Relaxed structures from a DFT study of RhCp(CO)2 adsorbed on Rh(211)

They can include metastable forms and reference structures, such as a clean host or a free molecule. Learned potentials proposed many of the starting structures, and made any amorphous part.

A slab (C7H5O2Rh121), relaxed in rev-vdW-DF2 with the first 60 atoms held:
135
Lattice="13.4753 0 0 -2.6951 13.2031 0 0 0 25" pbc="T T F"
Rh 6.738 0 6
Rh -0.27 1.32 6
Rh 6.199 2.641 6
Rh -0.808 3.961 6
Rh 5.66 5.281 6
Rh -1.347 6.601 6
Rh 5.121 7.922 6
Rh -1.887 9.242 6
Rh 4.582 10.562 6
Rh -2.426 11.883 6
Rh 2.156 0.44 6.778
Rh 8.624 1.76 6.778
Rh 1.617 3.081 6.778
Rh 8.085 4.401 6.778
Rh 1.078 5.721 6.778
Rh 7.546 7.042 6.778
Rh 0.539 8.362 6.778
Rh 7.007 9.682 6.778
Rh 0 11.002 6.778
Rh 6.468 12.323 6.778
Rh 11.05 0.88 7.556
Rh 4.043 2.2 7.556
Rh 10.511 3.521 7.556
Rh 3.504 4.841 7.556
Rh 9.972 6.161 7.556
Rh 2.965 7.482 7.556
Rh 9.433 8.802 7.556
Rh 2.426 10.122 7.556
Rh 8.894 11.443 7.556
Rh 1.887 12.763 7.556
Rh 0 0 8.334
Rh 6.468 1.32 8.334
Rh -0.539 2.641 8.334
Rh 5.929 3.961 8.334
Rh -1.078 5.281 8.334
Rh 5.39 6.601 8.334
Rh -1.617 7.922 8.334
Rh 4.851 9.242 8.334
Rh -2.156 10.562 8.334
Rh 4.312 11.883 8.334
Rh 8.894 0.44 9.112
Rh 1.887 1.76 9.112
Rh 8.355 3.081 9.112
Rh 1.347 4.401 9.112
Rh 7.816 5.721 9.112
Rh 0.808 7.042 9.112
Rh 7.277 8.362 9.112
Rh 0.27 9.682 9.112
Rh 6.738 11.002 9.112
Rh -0.269 12.323 9.112
Rh 4.312 0.88 9.89
Rh 10.78 2.2 9.89
Rh 3.773 3.521 9.89
Rh 10.241 4.841 9.89
Rh 3.234 6.161 9.89
Rh 9.702 7.482 9.89
Rh 2.695 8.802 9.89
Rh 9.163 10.122 9.89
Rh 2.156 11.443 9.89
Rh 8.624 12.763 9.89
Rh 12.646 3.959 10.648
Rh 12.109 6.596 10.648
Rh 11.572 9.235 10.65
Rh 13.188 1.321 10.65
Rh 6.178 2.635 10.66
Rh 5.64 5.277 10.653
Rh 5.101 7.919 10.653
Rh 4.561 10.561 10.662
Rh 11.032 11.88 10.653
Rh 4.028 13.201 10.659
Rh 2.136 0.42 11.427
Rh 8.604 1.75 11.392
Rh 1.593 3.065 11.399
Rh 8.053 4.394 11.394
Rh 1.047 5.715 11.39
Rh 7.512 7.041 11.399
Rh 0.508 8.366 11.399
Rh 6.979 9.681 11.402
Rh -0.026 11.012 11.427
Rh 6.452 12.314 11.396
Rh 11.054 0.88 12.186
Rh 4.05 2.181 12.198
Rh 10.507 3.516 12.18
Rh 3.503 4.833 12.174
Rh 9.963 6.165 12.179
Rh 2.963 7.494 12.175
Rh 9.432 8.804 12.183
Rh 2.424 10.142 12.199
Rh 8.891 11.442 12.19
Rh 1.889 12.76 12.196
Rh 13.469 0.023 12.985
Rh 6.472 1.324 13.033
Rh 12.931 2.659 13.02
Rh 5.932 3.959 13.041
Rh 12.391 5.282 13.032
Rh 5.382 6.596 13.033
Rh 11.857 7.907 13.02
Rh 4.854 9.246 13.039
Rh 11.32 10.541 12.984
Rh 4.324 11.899 13.037
Rh 8.896 0.435 13.697
Rh 1.861 1.796 13.692
Rh 8.34 3.075 13.69
Rh 1.325 4.41 13.691
Rh 7.796 5.721 13.689
Rh 0.791 7.027 13.69
Rh 7.271 8.37 13.696
Rh 0.261 9.64 13.69
Rh 6.717 11 13.713
Rh -0.33 12.31 13.894
Rh 10.72 2.221 14.42
Rh 3.71 3.547 14.407
Rh 10.176 4.829 14.41
Rh 3.176 6.151 14.408
Rh 9.651 7.439 14.418
Rh 2.648 8.753 14.408
Rh 4.244 0.891 14.467
Rh 9.127 10.057 14.507
Rh 2.101 11.404 14.467
Rh 8.566 12.808 14.507
Rh 10.954 11.862 15.337
C 10.269 10.155 16.135
C -0.13 12.349 16.066
C 9.652 13.158 16.14
C 3.185 0.483 16.304
C 0.967 11.365 16.304
C 4.584 0.307 16.562
H 2.592 1.34 16.626
H 0.76 10.344 16.627
C 2.183 12.079 16.562
H -1.068 12.156 16.675
H 5.245 1.05 17.009
H 3.084 11.657 17.009
O 12.324 0.614 17.118
O 10.51 9.537 17.111

A slab (C7H5O2Rh121), relaxed in rev-vdW-DF2 with the first 60 atoms held:
135
Lattice="13.4753 0 0 -2.6951 13.2031 0 0 0 25" pbc="T T F"
Rh 6.738 0 6
Rh -0.27 1.32 6
Rh 6.199 2.641 6
Rh -0.808 3.961 6
Rh 5.66 5.281 6
Rh -1.347 6.601 6
Rh 5.121 7.922 6
Rh -1.887 9.242 6
Rh 4.582 10.562 6
Rh -2.426 11.883 6
Rh 2.156 0.44 6.778
Rh 8.624 1.76 6.778
Rh 1.617 3.081 6.778
Rh 8.085 4.401 6.778
Rh 1.078 5.721 6.778
Rh 7.546 7.042 6.778
Rh 0.539 8.362 6.778
Rh 7.007 9.682 6.778
Rh 0 11.002 6.778
Rh 6.468 12.323 6.778
Rh 11.05 0.88 7.556
Rh 4.043 2.2 7.556
Rh 10.511 3.521 7.556
Rh 3.504 4.841 7.556
Rh 9.972 6.161 7.556
Rh 2.965 7.482 7.556
Rh 9.433 8.802 7.556
Rh 2.426 10.122 7.556
Rh 8.894 11.443 7.556
Rh 1.887 12.763 7.556
Rh 0 0 8.334
Rh 6.468 1.32 8.334
Rh -0.539 2.641 8.334
Rh 5.929 3.961 8.334
Rh -1.078 5.281 8.334
Rh 5.39 6.601 8.334
Rh -1.617 7.922 8.334
Rh 4.851 9.242 8.334
Rh -2.156 10.562 8.334
Rh 4.312 11.883 8.334
Rh 8.894 0.44 9.112
Rh 1.887 1.76 9.112
Rh 8.355 3.081 9.112
Rh 1.347 4.401 9.112
Rh 7.816 5.721 9.112
Rh 0.808 7.042 9.112
Rh 7.277 8.362 9.112
Rh 0.27 9.682 9.112
Rh 6.738 11.002 9.112
Rh -0.269 12.323 9.112
Rh 4.312 0.88 9.89
Rh 10.78 2.2 9.89
Rh 3.773 3.521 9.89
Rh 10.241 4.841 9.89
Rh 3.234 6.161 9.89
Rh 9.702 7.482 9.89
Rh 2.695 8.802 9.89
Rh 9.163 10.122 9.89
Rh 2.156 11.443 9.89
Rh 8.624 12.763 9.89
Rh 5.649 5.281 10.647
Rh 5.111 7.916 10.646
Rh 11.566 9.244 10.647
Rh 4.565 10.554 10.646
Rh 11.029 11.882 10.644
Rh 4.024 13.199 10.649
Rh 13.183 1.325 10.668
Rh 6.179 2.638 10.65
Rh 12.652 3.954 10.671
Rh 12.106 6.598 10.653
Rh 2.12 0.441 11.387
Rh 8.595 1.757 11.399
Rh 1.569 3.084 11.422
Rh 8.055 4.396 11.401
Rh 1.042 5.717 11.429
Rh 7.522 7.026 11.403
Rh 0.508 8.349 11.405
Rh 6.982 9.666 11.396
Rh -0.031 10.995 11.391
Rh 6.437 12.312 11.391
Rh 11.055 0.873 12.174
Rh 4.034 2.207 12.169
Rh 10.507 3.534 12.187
Rh 3.47 4.844 12.176
Rh 9.971 6.151 12.203
Rh 2.949 7.474 12.183
Rh 9.429 8.792 12.18
Rh 2.422 10.117 12.165
Rh 8.892 11.433 12.175
Rh 1.884 12.767 12.167
Rh 6.46 1.315 13.025
Rh 5.914 3.969 13.029
Rh 12.386 5.275 12.99
Rh 5.39 6.602 13.035
Rh 11.848 7.961 12.977
Rh 4.851 9.24 13.026
Rh -2.155 10.575 13.026
Rh 4.301 11.869 13.024
Rh 10.781 13.191 13.018
Rh 12.934 2.61 13.241
Rh 8.845 0.405 13.689
Rh 1.914 1.738 13.69
Rh 8.295 3.082 13.698
Rh 7.806 5.704 13.713
Rh 7.263 8.345 13.695
Rh 0.262 9.723 13.693
Rh 6.712 10.987 13.685
Rh -0.275 12.325 13.69
Rh 1.297 4.416 13.825
Rh 0.839 7.086 13.867
Rh 4.279 0.871 14.41
Rh 10.618 2.145 14.388
Rh 3.747 3.507 14.411
Rh 3.25 6.142 14.419
Rh 2.719 8.854 14.413
Rh 9.093 10.124 14.412
Rh 2.114 11.454 14.407
Rh 8.541 12.717 14.4
Rh 10.24 4.763 14.53
Rh 9.633 7.51 14.515
Rh 12.097 6.664 15.286
C -0.273 2.661 15.455
H 0.356 1.785 15.67
C 0.291 4.007 15.692
C 0.4 7.537 15.737
C 11.811 2.637 15.971
C -0.828 4.85 16.202
C 10.58 7.76 16.19
C 11.434 4.031 16.267
H 1.234 4.069 16.261
H 11.515 1.838 16.672
O 0.84 7.956 16.751
H 10.689 4.241 17.043
H -0.614 5.491 17.082
O 10.557 8.172 17.292

A slab (C7H5O2Rh121), relaxed in rev-vdW-DF2 with the first 60 atoms held:
135
Lattice="13.4753 0 0 -2.6951 13.2031 0 0 0 25" pbc="T T F"
Rh 6.738 0 6
Rh -0.27 1.32 6
Rh 6.199 2.641 6
Rh -0.808 3.961 6
Rh 5.66 5.281 6
Rh -1.347 6.601 6
Rh 5.121 7.922 6
Rh -1.887 9.242 6
Rh 4.582 10.562 6
Rh -2.426 11.883 6
Rh 2.156 0.44 6.778
Rh 8.624 1.76 6.778
Rh 1.617 3.081 6.778
Rh 8.085 4.401 6.778
Rh 1.078 5.721 6.778
Rh 7.546 7.042 6.778
Rh 0.539 8.362 6.778
Rh 7.007 9.682 6.778
Rh 0 11.002 6.778
Rh 6.468 12.323 6.778
Rh 11.05 0.88 7.556
Rh 4.043 2.2 7.556
Rh 10.511 3.521 7.556
Rh 3.504 4.841 7.556
Rh 9.972 6.161 7.556
Rh 2.965 7.482 7.556
Rh 9.433 8.802 7.556
Rh 2.426 10.122 7.556
Rh 8.894 11.443 7.556
Rh 1.887 12.763 7.556
Rh 0 0 8.334
Rh 6.468 1.32 8.334
Rh -0.539 2.641 8.334
Rh 5.929 3.961 8.334
Rh -1.078 5.281 8.334
Rh 5.39 6.601 8.334
Rh -1.617 7.922 8.334
Rh 4.851 9.242 8.334
Rh -2.156 10.562 8.334
Rh 4.312 11.883 8.334
Rh 8.894 0.44 9.112
Rh 1.887 1.76 9.112
Rh 8.355 3.081 9.112
Rh 1.347 4.401 9.112
Rh 7.816 5.721 9.112
Rh 0.808 7.042 9.112
Rh 7.277 8.362 9.112
Rh 0.27 9.682 9.112
Rh 6.738 11.002 9.112
Rh -0.269 12.323 9.112
Rh 4.312 0.88 9.89
Rh 10.78 2.2 9.89
Rh 3.773 3.521 9.89
Rh 10.241 4.841 9.89
Rh 3.234 6.161 9.89
Rh 9.702 7.482 9.89
Rh 2.695 8.802 9.89
Rh 9.163 10.122 9.89
Rh 2.156 11.443 9.89
Rh 8.624 12.763 9.89
Rh 13.186 1.311 10.65
Rh 12.645 3.952 10.642
Rh 4.566 10.563 10.648
Rh 11.028 11.88 10.65
Rh 4.022 13.201 10.648
Rh 6.181 2.64 10.65
Rh 5.643 5.28 10.651
Rh 12.104 6.6 10.653
Rh 5.1 7.922 10.653
Rh 11.565 9.242 10.663
Rh 2.127 0.426 11.394
Rh 8.593 1.756 11.391
Rh 1.585 3.07 11.39
Rh 8.057 4.405 11.399
Rh 1.048 5.719 11.388
Rh 7.519 7.043 11.407
Rh 0.5 8.362 11.421
Rh 6.982 9.674 11.395
Rh -0.025 10.985 11.411
Rh 6.438 12.316 11.39
Rh 11.05 0.866 12.18
Rh 4.045 2.203 12.172
Rh 10.507 3.522 12.178
Rh 3.506 4.839 12.17
Rh 9.96 6.167 12.202
Rh 2.961 7.483 12.172
Rh 9.426 8.8 12.219
Rh 2.399 10.116 12.198
Rh 8.887 11.424 12.193
Rh 1.884 12.76 12.171
Rh 6.471 1.332 13.035
Rh -0.535 2.625 13.028
Rh 5.927 3.963 13.034
Rh -1.058 5.236 12.976
Rh 5.397 6.607 13.035
Rh 4.838 9.263 13.031
Rh -2.161 10.589 12.985
Rh 4.299 11.899 13.028
Rh -2.685 13.195 13.029
Rh -1.588 7.852 13.08
Rh 8.87 0.445 13.687
Rh 1.878 1.76 13.69
Rh 8.343 3.088 13.689
Rh 1.352 4.383 13.689
Rh 7.803 5.726 13.701
Rh 0.869 7.01 13.705
Rh 7.219 8.37 13.683
Rh 6.695 11.019 13.674
Rh -0.266 12.344 13.703
Rh 0.286 9.709 13.93
Rh 4.271 0.891 14.411
Rh 10.715 2.183 14.406
Rh 3.727 3.504 14.411
Rh 10.181 4.787 14.438
Rh 3.221 6.127 14.414
Rh 2.708 8.772 14.42
Rh 2.158 11.485 14.422
Rh 8.551 12.78 14.406
Rh 9.056 10.173 14.548
Rh 9.629 7.466 14.603
C 11.663 7.283 15.038
Rh 11.51 9.32 15.309
O -1.29 6.477 15.776
C -0.112 9.856 15.902
C 8.349 9.371 16.447
H 7.258 9.346 16.477
C 9.178 8.172 16.653
C 9.151 10.536 16.696
O 0.456 10.121 16.903
H 8.754 11.521 16.947
H 8.736 7.24 17.024
C 10.481 10.085 17.132
C 10.469 8.661 17.165
H 11.179 8.033 17.7
H 11.187 10.718 17.669
